Relaxed surfaces of Sc3IrO6 (R-3)

Miller indices refer to the conventional cell with roughly a = 8.9 Å, c = 10.4 Å. A slab's termination, or an adsorbate's site, needn't be the most stable one. Unless it was free, the lattice is the bulk crystal's, which may come from another functional.

A (0001) slab (12 Ir, 72 O and 36 Sc atoms), relaxed in r2SCAN:
120
Lattice="8.8506 0 0 0 15.3297 0 0 0 25.2668" pbc="T T F"
O 0.789 13.09 7.125
Ir 0.247 14.626 7.888
O 7.79 3.659 8.335
O 1.768 4.864 8.301
O 3.418 11.323 8.315
O 3.76 14.423 8.28
O 8.157 6.709 8.382
O 6.127 12.559 8.364
O 7.368 0.144 8.627
O 0.907 1.17 8.599
O 5.407 9.002 8.739
Sc 1.521 11.933 8.702
O 5.101 6.101 8.761
O 2.749 7.828 8.769
Sc 5.238 0.342 8.874
Sc 2.147 2.975 8.888
Sc 5.942 4.314 9.016
Sc 0.766 7.997 9.033
Sc 6.539 10.622 8.975
Ir 0.012 5.063 9.292
Ir 4.369 12.783 9.291
Sc 3.18 5.988 9.43
Sc 6.477 7.414 9.43
Sc 3.599 9.555 9.431
O 1.467 10.001 9.444
O 3.495 1.383 9.46
Sc 8.034 1.969 9.503
O 5.948 2.225 9.494
O 3.88 3.911 9.487
O 7.882 9.079 9.496
O 8.359 11.727 9.503
Sc 2.233 15.091 9.524
Sc 7.406 13.554 9.59
O 2.436 13.038 10.164
O 0.75 3.35 10.263
O 5.143 11.182 10.343
O 5.47 14.287 10.302
O 7.121 5.244 10.363
O 1.042 6.471 10.357
Ir 0.002 10.256 10.822
Ir 4.449 2.526 10.851
O 8.054 1.62 11.595
O 3.421 6.194 11.573
O 6.205 7.506 11.572
O 3.659 9.276 11.57
O 7.801 13.846 11.623
O 1.789 15.221 11.57
O 0.569 8.767 12.138
O 2.906 2.782 12.179
O 5.402 3.745 12.224
O 7.316 10.462 12.201
O 0.951 11.449 12.196
Sc 2.224 13.125 12.222
O 5.023 1.125 12.259
Sc 0.79 3.056 12.28
Sc 6.697 5.469 12.325
Sc 1.397 6.798 12.319
Sc 5.185 10.718 12.305
Sc 5.8 14.481 12.321
Ir 0 0 12.633
Ir 4.425 7.665 12.633
Sc 3.05 0.849 12.946
Sc 7.453 8.532 12.948
Sc 2.154 9.861 12.942
Sc 6.627 2.205 13.045
Sc 3.666 4.612 12.962
O 3.448 11.585 13.043
Sc 8.061 12.273 12.987
O 3.827 14.205 13.008
O 7.9 3.881 13.07
O 1.535 4.867 13.066
O 8.282 6.563 13.129
O 5.944 12.548 13.088
O 1.05 1.484 13.644
O 7.061 0.109 13.697
O 5.192 6.054 13.697
O 2.645 7.823 13.695
O 5.429 9.136 13.694
O 0.797 13.71 13.672
Ir 8.849 5.074 14.445
Ir 4.401 12.804 14.415
O 3.708 4.147 14.924
O 7.808 8.858 14.909
O 1.729 10.085 14.904
O 3.38 1.042 14.965
O 8.101 11.98 15.003
O 6.415 2.292 15.103
Sc 6.617 0.239 15.743
Sc 1.445 1.776 15.677
O 0.492 3.603 15.764
O 7.384 5.329 15.823
Sc 5.252 5.775 15.836
O 0.969 6.251 15.771
Sc 2.373 7.916 15.837
Sc 5.671 9.341 15.837
O 4.971 11.419 15.78
O 2.902 13.105 15.773
Sc 0.817 13.361 15.764
O 5.356 13.947 15.807
Ir 4.482 2.547 15.975
Ir 8.838 10.266 15.975
Sc 8.085 7.332 16.234
Sc 2.311 4.708 16.292
Sc 2.909 11.016 16.251
Sc 6.704 12.355 16.379
Sc 3.612 14.988 16.392
O 3.444 6.328 16.527
O 6.102 7.502 16.498
O 3.749 9.228 16.506
Sc 7.329 3.396 16.565
O 1.483 15.186 16.64
O 7.944 14.16 16.668
O 2.723 2.77 16.902
O 0.694 8.621 16.885
O 1.061 11.671 16.932
O 5.091 0.907 16.987
O 5.433 4.007 16.952
O 7.083 10.465 16.966
Ir 8.603 0.704 17.379
O 8.062 2.24 18.142

A (0001) slab (6 Ir, 36 O and 18 Sc atoms), relaxed in r2SCAN with the first 20 atoms held:
60
Lattice="8.8506 0 0 4.4253 7.6649 0 0 0 24.5645" pbc="T T F"
Ir 8.851 5.11 10.906
O 7.043 0.162 11.608
O 1.044 1.484 11.608
O 5.188 6.019 11.608
Sc 3.058 0.838 12.229
Sc 6.596 2.229 12.229
Sc 3.622 4.598 12.229
O 7.905 3.895 12.259
O 10.376 4.899 12.259
O 8.271 6.536 12.259
Ir 0 0 12.633
O 5.005 1.129 13.008
O 2.9 2.766 13.008
Sc 9.654 3.067 13.038
O 5.37 3.77 13.008
Sc 6.68 5.436 13.038
Sc 10.218 6.827 13.038
O 8.088 1.646 13.659
O 12.232 6.181 13.659
O 6.232 7.503 13.659
Ir 0 0 7.359
O 5.159 0.879 8.284
O 2.607 2.758 8.284
O 5.51 4.028 8.284
O 8.221 1.478 8.607
O 12.311 6.38 8.607
O 6.021 7.471 8.607
Sc 7.322 3.387 8.912
Sc 11.107 4.647 8.912
Sc 8.123 7.295 8.912
Ir 4.425 2.555 9.221
Sc 6.69 0.281 9.55
Sc 1.323 1.73 9.55
O 9.368 3.676 9.52
O 7.35 5.379 9.52
Sc 5.262 5.654 9.55
O 9.834 6.275 9.52
O 3.323 1.069 10.224
O 6.263 2.343 10.224
O 3.69 4.252 10.224
Ir 4.425 2.555 14.388
O 9.577 3.519 14.969
O 7.11 5.276 14.969
O 9.865 6.534 14.969
O 3.472 1.392 15.74
O 5.909 2.311 15.74
O 3.895 3.962 15.74
Sc 8.028 1.903 15.843
Sc 12.039 6.001 15.843
Sc 6.485 7.425 15.843
Ir 8.851 5.11 16.04
Sc 5.201 0.365 16.318
Sc 2.141 2.979 16.318
Sc 5.934 4.322 16.318
O 7.188 0.187 16.525
O 0.993 1.346 16.525
O 5.095 6.132 16.525
O 7.794 3.685 16.969
O 10.613 4.908 16.969
O 8.145 6.737 16.969

A (21-34) slab (12 Ir, 72 O and 36 Sc atoms), relaxed in r2SCAN:
120
Lattice="6.1686 0 0 0.3613 19.6743 0 0 0 25.6442" pbc="T T F"
O 4.123 15.602 7.498
O 5.571 17.883 7.546
O 5.924 10.207 7.731
Sc 4.483 8.674 7.832
O 1.138 5.238 7.862
O 5.878 2.035 7.987
O 3.305 3.973 8.032
O 2.598 8.051 8.048
Sc 3.602 17.616 8.047
O 3.722 19.651 8.037
O 4.911 6.809 8.143
Sc 0.566 12.01 8.102
O 2.512 12.37 8.102
Ir 6.008 16.039 8.082
Ir 2.995 5.957 8.198
Sc 2.634 14.507 8.313
Sc 5.426 0.142 8.375
Sc 1.264 3.298 8.403
O 0.504 14.066 8.434
O 1.836 16.451 8.53
Sc 4.376 2.906 9.313
Sc 0.121 6.103 9.383
O 3.973 9.747 9.482
O 5.402 12.08 9.65
O 1.124 19.183 9.694
O 2.3 2.178 9.83
O 6.074 4.053 9.786
Sc 3.359 11.745 9.836
Ir 5.915 10.132 9.858
Ir 2.717 0.176 9.972
O 2.17 6.366 9.97
Sc 2.309 8.528 9.999
O 3.561 13.982 10.001
O 6.001 15.993 10.064
O 3.574 17.801 10.084
O 4.647 0.907 10.18
O 0.274 8.195 10.219
O 1.673 10.614 10.369
Sc 5.679 14.004 10.366
Sc 1.497 17.253 10.435
O 3.885 3.792 11.213
O 5.248 6.104 11.324
Sc 6.11 0.355 11.54
Sc 3.229 5.74 11.626
Sc 4.537 16.792 11.577
O 3.37 7.997 11.73
O 0.986 13.388 11.674
Ir 5.807 4.185 11.795
O 6.251 17.957 11.811
Sc 2.288 2.585 11.911
O 5.77 10.14 11.903
O 2.458 16.108 11.917
O 2.03 0.412 11.952
O 3.331 12.029 11.953
Ir 2.918 14.092 11.962
Sc 5.456 8.028 12.067
O 4.874 14.804 12.213
O 0.231 2.295 12.279
O 1.595 4.561 12.305
Sc 1.276 11.369 12.313
Sc 4.351 10.879 13.331
O 4.032 17.687 13.339
O 5.035 0.279 13.365
O 0.753 7.444 13.431
Sc 6.339 14.22 13.577
O 3.235 2.161 13.692
O 3.169 6.14 13.728
Ir 2.709 8.156 13.682
O 2.296 10.219 13.691
O 6.025 12.108 13.741
Sc 3.339 19.663 13.734
O 5.544 4.291 13.833
Ir 5.989 18.063 13.849
O 2.257 14.251 13.915
O 4.64 8.86 13.97
Sc 2.398 16.508 14.019
Sc 5.324 2.219 14.105
Sc 1.09 5.456 14.067
O 0.379 16.144 14.32
O 1.742 18.456 14.431
Sc 4.129 4.995 15.21
Sc 6.116 8.244 15.278
O 3.954 11.634 15.275
O 5.353 14.053 15.425
O 0.618 1.667 15.464
O 2.053 4.447 15.56
O 5.794 6.255 15.58
O 2.065 8.266 15.643
Sc 3.317 13.72 15.645
Ir 2.548 2.398 15.672
O 3.457 15.882 15.674
O 2.966 0.395 15.814
Sc 2.267 10.503 15.808
Ir 5.88 12.116 15.786
O 5.722 18.195 15.859
O 4.503 3.065 15.95
O 0.225 10.168 15.994
O 1.653 12.501 16.163
Sc 5.505 16.145 16.261
Sc 1.251 19.342 16.332
O 3.791 5.798 17.115
O 5.123 8.182 17.21
Sc 4.362 18.95 17.241
Sc 6.008 2.432 17.269
Sc 2.993 7.742 17.332
Ir 2.632 16.291 17.447
O 3.115 9.878 17.542
Sc 5.061 10.238 17.542
O 0.716 15.439 17.501
O 1.905 2.597 17.607
Sc 2.024 4.632 17.597
Ir 5.787 6.209 17.562
O 3.028 14.197 17.596
O 2.321 18.275 17.612
O 5.556 0.539 17.657
Sc 1.144 13.574 17.812
O 4.489 17.01 17.782
O 5.871 12.041 17.914
O 6.225 4.365 18.099
O 1.503 6.646 18.147

A (21-31) slab (8 Ir, 48 O and 24 Sc atoms), relaxed in r2SCAN with the first 32 atoms held:
80
Lattice="6.1686 0 0 -0.542 13.6202 0 0 0 25.9252" pbc="T T F"
Sc 0.137 2.754 10.881
Sc 3.19 4.93 11.032
Sc 1.103 7.449 11.048
Ir 2.904 1.185 11.191
Sc 4.162 8.541 11.335
Sc 2.075 11.061 11.351
Sc 5.129 13.236 11.502
O 0.042 11.421 11.641
O 3.016 12.877 11.633
O 0.966 1.006 11.937
O 2.102 9.004 11.967
O 1.578 5.739 12.143
O 5.559 7.257 12.278
Ir 5.807 5.246 12.587
O -0.113 3.235 12.895
O 3.868 4.753 13.03
O 3.344 1.487 13.206
O 4.48 9.486 13.236
O 1.888 11.235 13.54
O 4.862 12.691 13.532
Sc -0.225 10.876 13.671
Sc 1.284 1.951 13.838
Sc 2.829 13.051 13.822
Ir 2.542 9.307 13.982
Sc 4.343 3.043 14.125
Sc 2.256 5.562 14.141
Sc 5.309 7.738 14.292
O 0.222 5.923 14.432
O 3.197 7.378 14.423
O 0.604 9.128 14.727
O 2.283 3.506 14.757
O 1.759 0.241 14.933
O 3.874 2.076 7.653
O 2.81 12.394 7.667
O 4.773 6.867 7.757
O 2.079 8.661 7.844
O 5.089 10.016 7.871
Sc -0.014 8.278 8.161
Sc 3.122 10.395 8.237
Ir 2.856 6.838 8.448
Sc 0.989 12.772 8.42
Sc 4.219 0.472 8.605
Sc 2.464 3.028 8.637
O 0.492 3.448 8.715
Sc 5.546 5.103 8.775
O 3.407 4.85 8.869
O 0.867 6.554 9.16
O 2.248 0.778 9.273
O 5.299 12.802 9.342
O 1.378 11.117 9.378
Ir 5.592 10.756 9.755
O -0.288 8.774 10.126
O 3.674 10.254 10.217
O 3.161 6.968 10.414
O 4.848 1.374 10.481
O 2.271 3.105 10.746
O 5.233 4.573 10.723
O 5.732 1.743 14.995
Ir 5.456 13.371 15.375
O -0.436 11.397 15.673
O 3.539 12.832 15.766
O 2.945 9.571 15.948
O 4.618 3.905 15.993
O 2.105 5.608 16.278
O 4.807 7.167 16.385
Sc -0.016 5.217 16.565
Sc 2.857 7.521 16.592
Ir 2.672 3.593 16.692
Sc 0.971 10.217 16.739
Sc 2.413 0.012 16.914
Sc 4.003 11.005 16.856
Sc 5.504 2.094 16.993
O 0.423 0.404 17.252
O 3.415 1.783 17.291
O 0.757 3.443 17.323
O 2.129 11.683 17.526
O 5.397 9.686 17.598
Ir -0.11 7.7 17.836
O 1.578 8.567 17.957
O 5.83 5.976 18.409

A (11-23) slab (8 Ir, 48 O and 24 Sc atoms), relaxed in r2SCAN with the first 30 atoms held:
80
Lattice="6.1686 0 0 0.1807 13.953 0 0 0 25.6213" pbc="T T F"
O 5.74 3.234 10.983
O 5.404 13.143 10.991
O 3.378 1.092 11.142
Sc 1.284 4.468 11.153
O 4.048 10.858 11.216
Sc 3.371 12.859 11.357
Sc 5.49 1.229 11.5
Ir 5.988 11.31 11.701
Sc 0.137 7.439 11.902
Sc 2.436 9.762 12.045
Sc 4.343 4.2 12.249
O 1.759 11.763 12.186
O 2.249 7.576 12.26
O 6.056 5.434 12.419
O 0.403 9.478 12.411
O 2.283 3.577 12.724
O 0.785 0.82 12.897
Ir 2.723 1.568 13.063
O 4.661 2.316 13.228
O 3.344 13.512 13.401
O 5.224 7.611 13.715
O 5.74 11.655 13.707
O 3.868 5.326 13.939
O 3.378 9.513 13.866
Sc 1.284 12.889 13.876
Sc 3.19 7.327 14.08
Sc 5.49 9.65 14.223
Ir 5.807 5.779 14.425
Sc 6.125 1.907 14.626
Sc 2.256 4.23 14.769
O 3.3 10.24 7.738
O 1.315 11.784 7.742
O 4.705 13.27 8.136
O 5.902 8.662 8.199
Ir 3.271 12.088 8.164
O 5.347 4.795 8.287
O 3.928 2.558 8.486
O 3.479 6.598 8.455
Sc 1.294 9.896 8.454
Sc 3.373 4.572 8.716
Sc 5.507 6.815 8.821
Ir 5.816 3.003 9.019
Sc 0.237 12.944 9.085
Sc 2.472 1.455 9.374
O 1.649 3.441 9.417
Sc 4.435 9.719 9.392
O 2.426 13.318 9.514
O 0.365 1.135 9.665
O 6.177 10.895 9.736
O 2.415 9.063 10.033
O 0.91 6.34 10.199
Ir 2.862 7.074 10.353
O 4.79 7.837 10.535
O 3.348 5.058 10.728
O 2.04 1.96 14.97
O 0.196 3.917 15.049
O 1.572 6.213 15.007
Sc 4.348 12.575 14.974
O 5.993 13.896 15.17
O 2.264 12.091 15.46
O 0.847 9.269 15.622
Ir 2.76 10.077 15.757
O 3.224 8.122 16.008
O 4.72 10.749 15.967
O 3.183 3.783 16.515
O 5.174 2.059 16.567
Sc 5.087 4.092 16.597
O 5.528 6.098 16.591
Sc 3.016 1.63 16.676
Sc 1.21 7.392 16.817
O 4.018 13.646 16.761
Ir 5.835 0.152 17.151
Sc 0.143 10.323 17.299
Sc 2.28 12.553 17.444
Sc 4.218 7.425 17.55
O 1.552 0.675 17.67
O 2.18 10.535 17.685
O 0.303 12.336 17.898
O 5.871 8.502 17.962
O 2.487 6.791 18.129
